Relaxed structures from a DFT study of Ag on W's site in free-standing monolayer 2H-WSe2

They can include metastable forms and reference structures, such as a clean host or a free molecule. Learned potentials proposed many of the starting structures, and made any amorphous part.

A slab (AgSe72W35, charge -1), relaxed in r2SCAN+rVV10:
108
Lattice="19.7951 0 0 -9.8975 17.143 0 0 0 19" pbc="T T F"
Se 0 2.235 7.678
Se 3.229 1.88 7.848
Se 6.579 1.901 7.804
Se 9.898 1.902 7.803
Se 13.217 1.901 7.807
Se 14.854 4.749 7.803
Se 4.94 4.75 7.801
Se 8.244 4.751 7.802
Se 11.552 4.75 7.803
Se -1.669 4.86 7.815
Se 1.669 4.864 7.812
Se 6.595 7.606 7.799
Se 9.898 7.601 7.796
Se 13.2 7.605 7.799
Se -3.305 7.652 7.797
Se 0 7.673 7.793
Se 3.305 7.653 7.796
Se 8.242 10.45 7.794
Se 11.553 10.449 7.794
Se -4.942 10.471 7.79
Se -1.648 10.495 7.796
Se 1.648 10.495 7.796
Se 4.942 10.472 7.79
Se -6.576 13.293 7.79
Se -3.29 13.329 7.796
Se 0.001 13.34 7.795
Se 3.291 13.33 7.798
Se 6.577 13.295 7.793
Se 9.896 13.286 7.783
Se -8.175 16.102 7.779
Se 8.19 16.113 7.801
Se -4.912 16.173 7.789
Se -1.642 16.188 7.799
Se 1.644 16.188 7.8
Se 4.914 16.175 7.794
Se 16.566 1.88 7.856
W 11.55 14.195 9.45
Ag 0.002 0.379 9.543
W 4.926 2.848 9.468
W 8.241 2.848 9.466
W 11.554 2.848 9.468
W 14.869 2.849 9.474
W -1.597 2.977 9.49
W 1.595 2.977 9.48
W 6.591 5.703 9.465
W 9.898 5.702 9.464
W 13.204 5.703 9.467
W -3.327 5.766 9.47
W 0 5.801 9.474
W 3.326 5.766 9.469
W -4.952 8.58 9.464
W -1.651 8.602 9.467
W 1.651 8.603 9.466
W 4.952 8.58 9.464
W 8.247 8.551 9.461
W 11.548 8.551 9.461
W -6.582 11.4 9.46
W -3.298 11.429 9.463
W 0 11.443 9.465
W 3.298 11.429 9.464
W 6.581 11.4 9.461
W 9.897 11.396 9.457
W 8.245 14.196 9.457
W -4.932 14.274 9.46
W -1.645 14.283 9.464
W 1.645 14.283 9.465
W 4.932 14.274 9.464
W -6.581 17.041 9.46
W 6.58 17.042 9.47
W -3.285 17.136 9.466
W 0 17.141 9.466
W 3.285 17.136 9.469
Se 3.237 1.874 11.093
Se 6.582 1.9 11.13
Se 9.897 1.902 11.131
Se 13.211 1.9 11.133
Se 16.555 1.876 11.102
Se 4.944 4.752 11.134
Se 8.245 4.752 11.128
Se 11.549 4.753 11.129
Se 14.85 4.754 11.137
Se -1.675 4.879 11.139
Se 1.675 4.875 11.137
Se 6.598 7.609 11.127
Se 9.897 7.604 11.128
Se 13.197 7.61 11.128
Se -3.308 7.658 11.137
Se 0 7.681 11.145
Se 3.308 7.657 11.136
Se -4.945 10.474 11.135
Se -1.65 10.498 11.133
Se 1.649 10.498 11.133
Se 4.944 10.473 11.135
Se 8.244 10.452 11.124
Se 11.55 10.452 11.124
Se -6.583 13.296 11.125
Se -3.293 13.329 11.129
Se 0 13.339 11.135
Se 3.293 13.328 11.131
Se 6.582 13.294 11.129
Se 9.899 13.287 11.126
Se -8.192 16.107 11.126
Se 8.185 16.101 11.142
Se -4.914 16.171 11.137
Se -1.643 16.187 11.132
Se 1.642 16.186 11.134
Se 4.912 16.169 11.142
Se -0.001 2.28 11.322

A slab (AgSe72W35, charge -1, net moment 2 μB), relaxed in r2SCAN+rVV10:
108
Lattice="19.7951 0 0 -9.8975 17.143 0 0 0 19" pbc="T T F"
Se 3.283 1.91 7.828
Se 6.603 1.909 7.803
Se 9.908 1.905 7.806
Se 13.221 1.899 7.814
Se 0.043 2.107 7.777
Se 14.863 4.743 7.814
Se -1.655 4.823 7.818
Se 4.956 4.769 7.803
Se 8.256 4.759 7.804
Se 11.56 4.754 7.809
Se 1.673 4.851 7.796
Se -3.302 7.635 7.804
Se 3.302 7.644 7.797
Se 6.602 7.615 7.801
Se 9.903 7.611 7.803
Se 13.202 7.608 7.805
Se -0.003 7.651 7.804
Se -4.944 10.469 7.798
Se -1.654 10.484 7.8
Se 1.636 10.482 7.799
Se 4.926 10.458 7.796
Se 8.244 10.464 7.799
Se 11.547 10.468 7.799
Se -6.572 13.303 7.79
Se -3.292 13.329 7.798
Se -0.011 13.332 7.799
Se 3.267 13.318 7.801
Se 6.527 13.263 7.789
Se 9.886 13.341 7.819
Se 8.08 16.042 7.752
Se -8.149 16.133 7.757
Se -4.912 16.183 7.792
Se -1.643 16.189 7.799
Se 1.633 16.184 7.803
Se 4.892 16.164 7.814
Se 16.568 1.863 7.868
W -8.199 14.255 9.45
W 6.619 -0.001 9.467
W 11.561 2.849 9.473
W 14.873 2.841 9.484
W -1.576 2.945 9.496
W 4.957 2.865 9.469
W 8.256 2.855 9.468
W 1.681 2.993 9.485
W -3.31 5.747 9.478
W 6.605 5.714 9.467
W 9.906 5.709 9.469
W 13.209 5.705 9.473
W 0.009 5.77 9.479
W 3.32 5.762 9.47
W -4.95 8.574 9.47
W -1.654 8.592 9.472
W 1.649 8.591 9.47
W 4.948 8.571 9.467
W 8.25 8.564 9.466
W 11.552 8.564 9.467
W -6.588 11.41 9.464
W -3.299 11.428 9.467
W -0.009 11.433 9.469
W 3.281 11.418 9.469
W 6.567 11.385 9.467
W 9.894 11.416 9.462
W 4.905 14.249 9.474
W 8.145 14.189 9.469
W -4.935 14.277 9.461
W -1.65 14.285 9.467
W 1.629 14.278 9.471
W 6.558 17.034 9.491
W -6.548 17.115 9.456
W -0.003 17.141 9.47
W 3.264 17.134 9.477
Ag 19.576 0.123 9.563
Se 3.294 1.899 11.112
Se 6.603 1.907 11.133
Se 9.903 1.904 11.135
Se 13.211 1.898 11.142
Se 16.557 1.867 11.116
Se 4.958 4.769 11.134
Se 8.255 4.76 11.132
Se 11.555 4.756 11.134
Se 14.858 4.751 11.143
Se -3.304 7.644 11.142
Se 3.305 7.647 11.141
Se 6.604 7.616 11.132
Se 9.902 7.613 11.131
Se 13.199 7.613 11.134
Se -0.001 7.66 11.143
Se -4.947 10.474 11.135
Se -1.656 10.489 11.138
Se 1.636 10.484 11.139
Se 4.928 10.457 11.139
Se 8.247 10.465 11.131
Se 11.545 10.471 11.129
Se -6.579 13.311 11.129
Se -3.297 13.331 11.132
Se -0.014 13.331 11.138
Se 3.264 13.313 11.141
Se 9.897 13.342 11.102
Se -8.172 16.145 11.144
Se -4.919 16.182 11.132
Se -1.647 16.188 11.136
Se 1.626 16.181 11.142
Se 4.875 16.156 11.146
Se 0.049 2.165 11.248
Se -1.658 4.842 11.15
Se 1.682 4.864 11.159
Se 6.529 13.256 11.152
Se 8.057 16.024 11.226

A slab (AgSe72W35, charge -1), relaxed in HSE06:
108
Lattice="19.7233 0 0 -9.8616 17.0809 0 0 0 19" pbc="T T F"
Se 0.001 2.266 7.69
Se 6.557 1.891 7.843
Se 9.862 1.893 7.843
Se 13.167 1.891 7.844
Se 4.924 4.732 7.84
Se 8.215 4.731 7.844
Se 11.509 4.731 7.845
Se 14.8 4.732 7.841
Se -1.667 4.861 7.842
Se 1.667 4.862 7.841
Se -3.295 7.629 7.837
Se 3.295 7.629 7.837
Se 6.572 7.576 7.843
Se 9.862 7.57 7.842
Se 13.152 7.576 7.843
Se 0 7.654 7.831
Se -4.925 10.433 7.835
Se 4.925 10.433 7.835
Se 8.212 10.406 7.843
Se 11.512 10.406 7.843
Se -1.643 10.46 7.839
Se 1.643 10.46 7.839
Se -6.558 13.242 7.84
Se 6.558 13.241 7.841
Se 9.862 13.222 7.833
Se -3.281 13.279 7.841
Se 0 13.291 7.838
Se 3.281 13.279 7.841
Se -8.153 16.035 7.834
Se 8.151 16.033 7.833
Se -4.895 16.11 7.832
Se -1.637 16.127 7.841
Se 1.637 16.127 7.841
Se 4.896 16.11 7.833
Se 3.221 1.868 7.885
Se 16.504 1.868 7.886
Ag -0.002 0.367 9.492
W 4.909 2.835 9.503
W 8.211 2.835 9.504
W 11.513 2.835 9.504
W 14.815 2.835 9.503
W -1.593 2.979 9.502
W 1.595 2.98 9.5
W -3.313 5.747 9.503
W 3.314 5.747 9.503
W 6.567 5.679 9.504
W 9.862 5.677 9.504
W 13.157 5.679 9.504
W 0 5.786 9.503
W -4.934 8.548 9.504
W 4.935 8.548 9.504
W 8.217 8.513 9.504
W 11.507 8.513 9.504
W -1.645 8.573 9.504
W 1.645 8.573 9.504
W 9.862 11.344 9.505
W -6.557 11.355 9.504
W -3.287 11.386 9.504
W 0 11.402 9.504
W 3.287 11.386 9.504
W 6.557 11.354 9.505
W 8.223 14.129 9.505
W 11.5 14.129 9.504
W -4.915 14.22 9.504
W -1.64 14.23 9.504
W 1.639 14.23 9.504
W 4.915 14.22 9.505
W -6.558 16.971 9.503
W 6.559 16.97 9.504
W -3.274 17.073 9.503
W 0 17.077 9.504
W 3.274 17.073 9.504
Se 3.219 1.869 11.12
Se 16.505 1.868 11.12
Se 6.556 1.891 11.163
Se 9.862 1.893 11.164
Se 13.167 1.891 11.164
Se 4.923 4.732 11.166
Se 8.214 4.731 11.163
Se 11.509 4.731 11.163
Se 14.8 4.732 11.166
Se -1.666 4.86 11.163
Se 1.666 4.859 11.163
Se -3.295 7.628 11.171
Se 3.295 7.628 11.171
Se 6.572 7.576 11.165
Se 9.862 7.569 11.167
Se 13.152 7.576 11.165
Se 0 7.653 11.176
Se -4.925 10.433 11.174
Se 4.925 10.432 11.174
Se 8.212 10.405 11.166
Se 11.512 10.406 11.166
Se -1.643 10.459 11.169
Se 1.643 10.459 11.169
Se -6.558 13.242 11.168
Se 6.558 13.241 11.168
Se 9.862 13.223 11.176
Se -3.281 13.279 11.168
Se 0 13.291 11.171
Se 3.281 13.279 11.168
Se -8.155 16.038 11.17
Se 8.152 16.034 11.173
Se -4.895 16.111 11.175
Se -1.637 16.127 11.167
Se 1.637 16.127 11.167
Se 4.896 16.111 11.175
Se 0.001 2.261 11.31

A slab (AgSe72W35, charge -1, net moment 2 μB), relaxed in HSE06:
108
Lattice="19.7233 0 0 -9.8616 17.0809 0 0 0 19" pbc="T T F"
Se 6.582 1.901 7.838
Se 9.872 1.897 7.839
Se 13.17 1.892 7.84
Se 0.044 2.138 7.774
Se 8.228 4.742 7.839
Se 11.518 4.737 7.84
Se 14.809 4.729 7.84
Se -1.649 4.821 7.837
Se 1.673 4.843 7.823
Se 4.941 4.752 7.838
Se -3.289 7.613 7.834
Se 0 7.629 7.834
Se 3.293 7.619 7.832
Se 6.581 7.587 7.838
Se 9.869 7.583 7.839
Se 13.155 7.582 7.838
Se -4.925 10.433 7.834
Se -1.647 10.448 7.833
Se 1.632 10.444 7.833
Se 4.91 10.418 7.831
Se 8.216 10.425 7.836
Se 11.507 10.429 7.837
Se 6.502 13.208 7.819
Se -6.547 13.256 7.831
Se -3.28 13.281 7.835
Se -0.011 13.282 7.833
Se 3.253 13.265 7.832
Se 8.027 15.97 7.763
Se -8.116 16.073 7.803
Se -4.893 16.123 7.832
Se -1.637 16.129 7.834
Se 1.623 16.123 7.834
Se 4.862 16.098 7.835
Se 3.279 1.898 7.864
Se 16.507 1.857 7.883
Se 9.859 13.291 7.859
Ag 19.525 0.114 9.498
W 8.229 2.845 9.5
W 11.521 2.839 9.5
W 14.821 2.83 9.501
W -1.567 2.946 9.502
W 4.943 2.855 9.5
W 1.68 2.987 9.503
W -3.296 5.728 9.501
W 3.31 5.742 9.5
W 6.584 5.693 9.5
W 9.872 5.687 9.5
W 13.163 5.683 9.5
W 0.01 5.752 9.501
W -4.93 8.543 9.499
W 4.932 8.54 9.5
W 8.223 8.532 9.499
W 11.512 8.531 9.499
W -1.646 8.561 9.5
W 1.645 8.56 9.5
W 6.543 11.342 9.499
W -6.561 11.367 9.498
W -3.285 11.386 9.499
W -0.008 11.391 9.5
W 3.27 11.376 9.5
W 9.86 11.372 9.497
W 8.115 14.132 9.495
W -8.164 14.199 9.497
W -4.913 14.224 9.498
W -1.642 14.232 9.499
W 1.624 14.225 9.499
W 4.885 14.195 9.499
W 6.526 16.965 9.499
W -6.517 17.051 9.5
W -3.264 17.079 9.499
W -0.002 17.079 9.499
W 3.253 17.071 9.5
Se 3.281 1.896 11.138
Se 16.507 1.856 11.118
Se 9.858 13.292 11.133
Se 6.583 1.9 11.161
Se 9.872 1.897 11.161
Se 13.17 1.891 11.161
Se 0.045 2.143 11.237
Se 8.228 4.742 11.16
Se 11.517 4.737 11.159
Se 14.808 4.729 11.161
Se -1.649 4.822 11.166
Se 1.674 4.844 11.18
Se 4.941 4.752 11.162
Se -3.29 7.614 11.166
Se 0 7.63 11.168
Se 3.294 7.619 11.169
Se 6.581 7.588 11.161
Se 9.869 7.584 11.16
Se 13.154 7.583 11.16
Se -4.926 10.433 11.164
Se -1.647 10.449 11.166
Se 1.632 10.445 11.166
Se 4.91 10.419 11.168
Se 8.217 10.426 11.161
Se 11.506 10.43 11.159
Se 6.505 13.21 11.176
Se -6.548 13.257 11.165
Se -3.28 13.281 11.163
Se -0.011 13.283 11.165
Se 3.254 13.266 11.166
Se 8.034 15.973 11.226
Se -8.116 16.073 11.192
Se -4.892 16.122 11.166
Se -1.637 16.129 11.164
Se 1.623 16.123 11.165
Se 4.861 16.097 11.164

A slab (AgSe72W35, charge -1, net moment 2 μB), relaxed in HSE06:
108
Lattice="19.7233 0 0 -9.8616 17.0809 0 0 0 19" pbc="T T F"
Se 6.575 1.897 7.841
Se 9.862 1.899 7.84
Se 13.149 1.897 7.842
Se 0 2.066 7.813
Se 4.93 4.745 7.841
Se 8.218 4.743 7.842
Se 11.506 4.743 7.842
Se 14.793 4.744 7.842
Se -1.654 4.813 7.83
Se 1.654 4.813 7.83
Se -3.29 7.61 7.836
Se 0 7.62 7.836
Se 3.29 7.61 7.836
Se 6.575 7.588 7.84
Se 9.862 7.588 7.842
Se 13.148 7.588 7.84
Se -4.919 10.427 7.836
Se -1.638 10.441 7.836
Se 1.638 10.441 7.836
Se 4.919 10.428 7.836
Se 8.216 10.432 7.84
Se 11.507 10.432 7.841
Se -6.519 13.243 7.824
Se 6.519 13.243 7.824
Se -3.261 13.27 7.837
Se 0 13.28 7.835
Se 3.262 13.27 7.837
Se -8.056 16.053 7.804
Se -4.859 16.101 7.815
Se -1.627 16.126 7.837
Se 1.627 16.127 7.837
Se 4.859 16.101 7.817
Se 8.059 16.054 7.807
Se 3.258 1.892 7.871
Se 16.465 1.891 7.872
Se 9.862 13.293 7.864
W 9.862 0 9.502
W 4.932 2.847 9.501
W 8.219 2.845 9.502
W 11.504 2.844 9.502
W 14.791 2.847 9.503
W -1.638 2.954 9.504
W 1.638 2.954 9.503
W -3.297 5.728 9.502
W 0 5.739 9.503
W 3.297 5.728 9.502
W 6.574 5.693 9.502
W 9.862 5.691 9.502
W 13.149 5.693 9.502
W -4.931 8.541 9.502
W 4.931 8.541 9.502
W 8.216 8.536 9.501
W 11.507 8.536 9.502
W -1.645 8.556 9.502
W 1.645 8.556 9.502
W -6.554 11.366 9.501
W -3.276 11.378 9.502
W 0 11.388 9.502
W 3.276 11.378 9.502
W 6.554 11.366 9.501
W 9.862 11.378 9.501
W -8.129 14.163 9.501
W -4.892 14.214 9.501
W -1.63 14.228 9.502
W 1.63 14.228 9.502
W 4.892 14.214 9.502
W 8.129 14.163 9.501
Ag 9.865 16.802 9.497
W -6.455 17.029 9.501
W 6.456 17.029 9.502
W -3.259 17.071 9.501
W 3.259 17.071 9.503
Se 3.259 1.89 11.132
Se 16.465 1.891 11.133
Se 9.862 13.293 11.138
Se 6.574 1.897 11.162
Se 9.861 1.899 11.164
Se 13.148 1.897 11.163
Se 0.001 2.069 11.196
Se 4.93 4.745 11.163
Se 8.218 4.743 11.162
Se 11.505 4.743 11.162
Se 14.793 4.745 11.163
Se -1.654 4.814 11.175
Se 1.654 4.814 11.175
Se -3.291 7.61 11.168
Se 0 7.621 11.168
Se 3.29 7.61 11.168
Se 6.575 7.589 11.163
Se 9.861 7.589 11.162
Se 13.148 7.589 11.164
Se -4.919 10.428 11.167
Se -1.639 10.442 11.168
Se 1.638 10.442 11.168
Se 4.919 10.428 11.167
Se 8.216 10.432 11.162
Se 11.507 10.433 11.162
Se -6.52 13.243 11.179
Se 6.52 13.243 11.179
Se -3.262 13.27 11.166
Se 0 13.28 11.169
Se 3.262 13.27 11.167
Se -8.058 16.054 11.194
Se -4.86 16.101 11.187
Se -1.627 16.126 11.167
Se 1.627 16.126 11.167
Se 4.86 16.101 11.188
Se 8.061 16.055 11.194

A slab (AgSe72W35, charge -2, net moment 1 μB), relaxed in r2SCAN+rVV10:
108
Lattice="19.7951 0 0 -9.8975 17.143 0 0 0 19" pbc="T T F"
Se 6.597 1.904 7.849
Se 9.897 1.905 7.849
Se -1.657 4.803 7.844
Se 1.657 4.812 7.836
Se 4.946 4.761 7.849
Se -3.296 7.629 7.844
Se 0.001 7.634 7.848
Se 3.3 7.631 7.845
Se 6.598 7.618 7.848
Se 9.898 7.62 7.85
Se 13.198 7.619 7.849
Se -4.93 10.462 7.844
Se -1.639 10.473 7.844
Se 1.646 10.474 7.843
Se 4.937 10.466 7.844
Se 8.248 10.479 7.847
Se 11.55 10.478 7.847
Se -6.532 13.287 7.825
Se -3.265 13.314 7.844
Se 0.005 13.325 7.843
Se 3.276 13.319 7.846
Se 6.543 13.295 7.825
Se -8.049 16.103 7.785
Se 8.072 16.123 7.799
Se -4.866 16.156 7.816
Se -1.628 16.183 7.845
Se 1.637 16.185 7.845
Se 4.884 16.167 7.823
Se 3.271 1.898 7.88
Se 13.193 1.906 7.851
Se 16.502 1.909 7.866
Se -0.002 1.983 7.872
Se 8.246 4.761 7.851
Se 11.547 4.762 7.85
Se 14.846 4.767 7.851
Se 9.899 13.362 7.873
W -1.667 2.926 9.518
W 1.631 2.947 9.517
W 4.948 2.858 9.513
W 8.248 2.854 9.513
W 11.542 2.857 9.514
W 14.842 2.863 9.515
W -3.302 5.744 9.515
W 0.004 5.743 9.516
W 3.303 5.742 9.514
W 6.596 5.716 9.512
W 9.897 5.715 9.512
W 13.195 5.717 9.514
W -4.942 8.57 9.513
W -1.648 8.58 9.514
W 1.65 8.582 9.514
W 4.947 8.572 9.512
W 8.246 8.573 9.511
W 11.55 8.574 9.511
W -6.57 11.408 9.51
W -3.281 11.415 9.512
W 0.004 11.426 9.513
W 3.288 11.419 9.512
W 6.577 11.414 9.51
W 9.9 11.433 9.508
W -8.136 14.224 9.504
W 8.144 14.236 9.505
W -4.902 14.263 9.51
W -1.63 14.277 9.512
W 1.637 14.28 9.513
W 4.915 14.268 9.511
Ag 9.917 16.691 9.493
W -6.451 17.099 9.509
W -3.269 17.129 9.512
W 0.004 17.141 9.513
W 3.274 17.13 9.514
W 6.466 17.135 9.512
Se 3.273 1.894 11.147
Se 9.9 13.365 11.138
Se 6.597 1.903 11.176
Se 9.896 1.905 11.178
Se 13.192 1.905 11.177
Se 16.499 1.907 11.164
Se -0.001 1.995 11.172
Se -1.658 4.806 11.189
Se 1.659 4.815 11.195
Se 4.947 4.761 11.177
Se 8.246 4.761 11.174
Se 11.546 4.763 11.176
Se 14.845 4.768 11.178
Se -3.297 7.631 11.184
Se 0.001 7.636 11.181
Se 3.301 7.632 11.182
Se 6.599 7.619 11.176
Se 9.898 7.622 11.173
Se 13.197 7.621 11.176
Se -4.932 10.464 11.18
Se -1.64 10.474 11.182
Se 1.647 10.475 11.183
Se 4.939 10.467 11.179
Se 8.25 10.481 11.172
Se 11.549 10.481 11.173
Se -6.537 13.291 11.191
Se -3.267 13.314 11.179
Se 0.004 13.325 11.183
Se 3.278 13.319 11.179
Se 6.548 13.298 11.193
Se -8.063 16.111 11.215
Se 8.086 16.13 11.206
Se -4.869 16.155 11.205
Se -1.629 16.183 11.18
Se 1.637 16.184 11.182
Se 4.886 16.165 11.201

A slab (AgSe72W35, charge -2, net moment 3 μB), relaxed in r2SCAN+rVV10:
108
Lattice="19.7951 0 0 -9.8975 17.143 0 0 0 19" pbc="T T F"
Se 1.652 4.812 7.84
Se -3.295 7.626 7.85
Se 1.651 10.474 7.849
Se -6.524 13.282 7.831
Se -3.258 13.309 7.849
Se 0.011 13.324 7.849
Se 6.552 13.305 7.829
Se -8.025 16.09 7.774
Se -4.851 16.148 7.818
Se 1.642 16.186 7.849
Se 4.898 16.178 7.831
Se 8.095 16.151 7.811
Se 3.251 1.886 7.899
Se 6.591 1.9 7.857
Se 9.891 1.906 7.855
Se 13.183 1.909 7.857
Se 16.477 1.926 7.857
Se -0.011 1.977 7.875
Se -1.658 4.789 7.857
Se 4.94 4.755 7.858
Se 8.241 4.76 7.859
Se 11.541 4.765 7.856
Se 14.839 4.774 7.857
Se 0 7.631 7.855
Se 3.3 7.63 7.854
Se 6.596 7.617 7.855
Se 9.895 7.622 7.856
Se 13.196 7.622 7.855
Se -4.926 10.459 7.85
Se -1.634 10.47 7.851
Se 4.941 10.47 7.851
Se 8.249 10.481 7.853
Se 11.551 10.479 7.852
Se 3.284 13.325 7.852
Se 9.902 13.363 7.874
Se -1.622 16.181 7.853
W 16.371 0.03 9.517
W 4.942 2.851 9.521
W 8.242 2.852 9.52
W 11.534 2.86 9.519
W 14.832 2.868 9.521
W 18.087 2.905 9.527
W 1.603 2.956 9.527
W -3.303 5.743 9.521
W 0.006 5.739 9.524
W 3.299 5.738 9.522
W 6.591 5.714 9.52
W 9.893 5.716 9.519
W 13.188 5.721 9.52
W -4.941 8.568 9.519
W -1.648 8.578 9.521
W 1.65 8.582 9.521
W 4.949 8.574 9.519
W 8.244 8.575 9.517
W 11.547 8.577 9.517
W -6.568 11.405 9.516
W -3.277 11.413 9.519
W 0.009 11.425 9.519
W 3.292 11.422 9.518
W 6.582 11.422 9.515
W 9.901 11.435 9.512
W -8.132 14.218 9.506
W -4.892 14.259 9.515
W -1.624 14.274 9.519
W 1.643 14.283 9.518
W 4.926 14.276 9.515
W 8.154 14.252 9.505
Ag 9.955 16.712 9.487
W -6.442 17.068 9.513
W -3.264 17.126 9.52
W 0.008 17.141 9.52
W 3.278 17.131 9.518
Se 3.254 1.879 11.142
Se 9.902 13.369 11.141
Se 6.592 1.899 11.184
Se 9.892 1.905 11.185
Se 13.182 1.907 11.181
Se 16.472 1.921 11.187
Se -0.01 1.994 11.191
Se -1.661 4.793 11.191
Se 1.654 4.816 11.208
Se 4.941 4.755 11.184
Se 8.242 4.761 11.181
Se 11.54 4.765 11.183
Se 14.838 4.774 11.183
Se -3.297 7.628 11.191
Se 0 7.634 11.188
Se 3.301 7.632 11.187
Se 6.597 7.62 11.183
Se 9.895 7.624 11.18
Se 13.194 7.624 11.182
Se -4.929 10.461 11.186
Se -1.635 10.472 11.188
Se 1.652 10.476 11.189
Se 4.943 10.473 11.184
Se 8.251 10.485 11.177
Se 11.549 10.483 11.178
Se -6.532 13.288 11.195
Se -3.261 13.31 11.187
Se 0.011 13.324 11.189
Se 3.287 13.326 11.182
Se 6.56 13.311 11.195
Se -8.05 16.102 11.226
Se -4.857 16.146 11.215
Se -1.623 16.181 11.187
Se 1.643 16.186 11.188
Se 4.899 16.176 11.201
Se 8.114 16.164 11.19

A slab (AgSe72W35, charge -2, net moment 1 μB), relaxed in r2SCAN+rVV10:
108
Lattice="19.7951 0 0 -9.8975 17.143 0 0 0 19" pbc="T T F"
Se 8.014 16.004 7.726
Se 3.318 1.924 7.842
Se 6.612 1.91 7.836
Se 9.909 1.904 7.837
Se 13.22 1.897 7.836
Se 0.064 2.094 7.801
Se 14.866 4.744 7.838
Se -1.65 4.825 7.828
Se 1.679 4.842 7.82
Se 4.963 4.776 7.836
Se 8.26 4.763 7.836
Se 11.562 4.756 7.838
Se -3.3 7.637 7.831
Se -0.001 7.648 7.832
Se 3.301 7.642 7.826
Se 6.604 7.621 7.835
Se 9.905 7.617 7.837
Se 13.203 7.613 7.836
Se -4.946 10.475 7.832
Se -1.658 10.484 7.829
Se 1.631 10.479 7.829
Se 4.921 10.455 7.829
Se 8.247 10.472 7.834
Se 11.545 10.478 7.836
Se -6.577 13.314 7.825
Se -3.3 13.334 7.833
Se -0.019 13.33 7.83
Se 3.255 13.31 7.828
Se 6.512 13.252 7.813
Se -8.19 16.164 7.83
Se -4.933 16.194 7.836
Se -1.652 16.19 7.83
Se 1.622 16.18 7.83
Se 4.872 16.154 7.836
Se 16.574 1.858 7.884
Se 9.891 13.363 7.869
W 3.346 0.027 9.501
W 6.617 -0.002 9.5
Ag 19.446 0.068 9.508
W 11.566 2.849 9.499
W 14.877 2.837 9.5
W 4.969 2.87 9.501
W 8.263 2.86 9.5
W -1.56 2.95 9.502
W 1.724 2.975 9.503
W -3.301 5.744 9.5
W 6.612 5.721 9.5
W 9.909 5.712 9.499
W 13.214 5.706 9.499
W 0.009 5.76 9.501
W 3.315 5.764 9.5
W -4.947 8.575 9.499
W -1.653 8.59 9.499
W 1.649 8.588 9.499
W 4.943 8.569 9.499
W 8.251 8.571 9.499
W 11.555 8.569 9.499
W -6.587 11.418 9.499
W -3.299 11.43 9.499
W -0.014 11.43 9.499
W 3.274 11.415 9.499
W 6.56 11.384 9.5
W 9.894 11.425 9.499
W 4.891 14.239 9.5
W 8.117 14.182 9.499
W -8.182 14.281 9.5
W -4.942 14.277 9.5
W -1.654 14.287 9.499
W 1.622 14.275 9.499
W 6.548 17.02 9.502
W -0.008 17.138 9.499
W 3.254 17.132 9.5
Se 16.572 1.858 11.119
Se 9.891 13.362 11.13
Se 3.319 1.923 11.161
Se 6.613 1.91 11.165
Se 9.91 1.904 11.162
Se 13.219 1.897 11.164
Se 0.064 2.103 11.212
Se 14.866 4.745 11.162
Se -1.65 4.827 11.174
Se 1.68 4.844 11.182
Se 4.963 4.777 11.164
Se 8.26 4.764 11.163
Se 11.562 4.756 11.161
Se -3.3 7.637 11.168
Se -0.001 7.649 11.167
Se 3.301 7.642 11.173
Se 6.604 7.621 11.164
Se 9.905 7.617 11.161
Se 13.203 7.613 11.162
Se -4.946 10.475 11.166
Se -1.658 10.485 11.169
Se 1.631 10.479 11.169
Se 4.921 10.455 11.17
Se 8.247 10.472 11.165
Se 11.545 10.477 11.163
Se -6.577 13.313 11.174
Se -3.299 13.334 11.166
Se -0.019 13.33 11.168
Se 3.254 13.31 11.171
Se 6.512 13.252 11.186
Se -8.189 16.164 11.171
Se -4.932 16.194 11.164
Se -1.651 16.189 11.169
Se 1.622 16.179 11.169
Se 4.869 16.153 11.164
Se 8.013 16.004 11.274
